Relaxed surfaces of TiSnNi2 (Fm-3m)

Miller indices refer to the conventional cell with roughly a = 6.0 Å. A slab's termination, or an adsorbate's site, needn't be the most stable one. Unless it was free, the lattice is the bulk crystal's, which may come from another functional.

A (110) slab with H added as an adsorbate (HNi16Sn8Ti8), relaxed in RPBE with the first 16 atoms held:
33
Lattice="4.3678 6.177 0 -4.3678 6.177 0 0 0 21.2517" pbc="T T F"
Sn 0 3.089 5.779
Sn 0 9.266 5.779
Ti 0 0 6.154
Ti 0 6.177 6.154
Ni -2.184 4.698 6.294
Ni 2.184 4.698 6.294
Ni -2.184 7.656 6.294
Ni 2.184 7.656 6.294
Ni 0 1.607 8.083
Ni 0 4.57 8.083
Ni 0 7.784 8.083
Ni 0 10.747 8.083
Ti -2.184 3.089 8.243
Ti 2.184 3.089 8.243
Sn -2.184 6.177 8.428
Sn 2.184 6.177 8.428
Sn 0 3.089 10.297
Sn 0 9.266 10.323
Ti 0 6.188 10.522
Ti 0 12.343 10.522
Ni -2.169 4.684 10.685
Ni 2.169 4.684 10.685
Ni -2.199 7.67 10.685
Ni 2.199 7.67 10.685
Ni 0 1.632 12.465
Ni 0 4.545 12.465
Ni 0 7.827 12.48
Ni 0 10.704 12.48
Ti -2.182 3.089 12.622
Ti 2.182 3.089 12.622
Sn -2.184 6.177 12.949
Sn 2.184 6.177 12.949
H 0 3.089 13.439

A (110) slab with N added as an adsorbate (NNi16Sn8Ti8), relaxed in RPBE with the first 16 atoms held:
33
Lattice="4.3678 6.177 0 -4.3678 6.177 0 0 0 21.2517" pbc="T T F"
Sn 0 3.089 5.779
Sn 0 9.266 5.779
Ti 0 0 6.154
Ti 0 6.177 6.154
Ni -2.184 4.698 6.294
Ni 2.184 4.698 6.294
Ni -2.184 7.656 6.294
Ni 2.184 7.656 6.294
Ni 0 1.607 8.083
Ni 0 4.57 8.083
Ni 0 7.784 8.083
Ni 0 10.747 8.083
Ti -2.184 3.089 8.243
Ti 2.184 3.089 8.243
Sn -2.184 6.177 8.428
Sn 2.184 6.177 8.428
Sn 0 3.089 10.277
Ti 0 6.246 10.448
Sn 0 9.265 10.395
Ti 0 12.285 10.447
Ni -2.14 4.575 10.662
Ni 2.14 4.575 10.662
Ni -2.229 7.78 10.662
Ni 2.229 7.78 10.662
Ni 0 1.318 12.411
Ni 0 4.86 12.412
Ni 0 7.71 12.471
Ni 0 10.819 12.47
Ti -1.878 3.09 12.764
Ti 1.878 3.09 12.764
Sn -2.185 6.177 12.887
Sn 2.185 6.177 12.887
N 0 3.089 13.323
